Relaxed structures: Fm-3m Co2MnSn(110) on Fm-3m Co2MnGa(110)

1 cell of Co2MnSn(110) on 1 of Co2MnGa(110), with [1-10] along [1-10]; the film is strained by −4.6% and −4.6% in the plane and +5.1% along its normal. The learned potential PET-MAD placed the film on the substrate, for up to three pairs of terminations. DFT then relaxed up to 6 Å on each side of the interface, with the rest of the substrate held and the rest of the film rigid, and the same atoms of each slab alone.

The interface (24 Co, 6 Ga, 12 Mn and 6 Sn atoms), relaxed in r2SCAN+rVV10:
48
Lattice="4.0022 0 0 0 5.6599 0 0 0 38.4" pbc="T T F"
Ga 2.001 0 7.636
Co 0 1.415 7.636
Mn 2.001 2.83 7.636
Co 0 4.245 7.636
Mn 0 0 9.637
Co 2.001 1.415 9.637
Ga 0 2.83 9.637
Co 2.001 4.245 9.637
Ga 2.001 0 11.638
Co 0 1.415 11.638
Mn 2.001 2.83 11.638
Co 0 4.245 11.638
Mn 3.996 0 13.639
Co 1.995 1.409 13.637
Ga 3.996 2.83 13.638
Co 1.995 4.251 13.637
Ga 1.992 0 15.647
Co 3.992 1.421 15.639
Mn 1.99 2.83 15.632
Co 3.992 4.24 15.639
Mn 3.981 0 17.639
Co 1.979 1.442 17.635
Co 1.98 4.218 17.635
Ga 3.979 2.83 17.659
Sn 1.968 0.001 19.748
Co 3.968 1.462 19.705
Mn 1.966 2.83 19.713
Co 3.968 4.199 19.705
Mn 3.966 0.001 21.874
Co 1.964 1.394 21.89
Sn 3.964 2.831 21.871
Co 1.964 4.268 21.89
Sn 1.96 0.001 24.046
Co 3.961 1.443 24.031
Mn 1.96 2.831 24.034
Co 3.961 4.219 24.031
Mn 3.959 0.001 26.19
Co 1.958 1.416 26.19
Sn 3.959 2.831 26.19
Co 1.958 4.246 26.19
Sn 1.958 0.001 28.396
Co 3.959 1.416 28.396
Mn 1.958 2.831 28.396
Co 3.959 4.246 28.396
Mn 3.959 0.001 30.601
Co 1.958 1.416 30.601
Sn 3.959 2.831 30.601
Co 1.958 4.246 30.601

The strained slab of Fm-3m Co2MnSn(110) alone (12 Co, 6 Mn and 6 Sn atoms), relaxed in r2SCAN+rVV10:
24
Lattice="4.0022 0 0 0 5.6599 0 0 0 25.6" pbc="T T F"
Sn 1.887 0.006 7.2
Co 3.888 1.444 7.506
Mn 1.887 2.836 7.532
Co 3.888 4.227 7.506
Mn 3.888 0.006 9.582
Co 1.887 1.36 9.56
Sn 3.888 2.836 9.641
Co 1.887 4.311 9.56
Sn 1.887 0.006 11.749
Mn 1.887 2.836 11.739
Co 3.888 1.437 11.759
Co 3.888 4.234 11.759
Mn 3.888 0.006 13.903
Co 1.887 1.421 13.903
Sn 3.888 2.836 13.903
Co 1.887 4.251 13.903
Sn 1.887 0.006 16.108
Co 3.888 1.421 16.108
Mn 1.887 2.836 16.108
Co 3.888 4.251 16.108
Mn 3.888 0.006 18.314
Co 1.887 1.421 18.314
Sn 3.888 2.836 18.314
Co 1.887 4.251 18.314
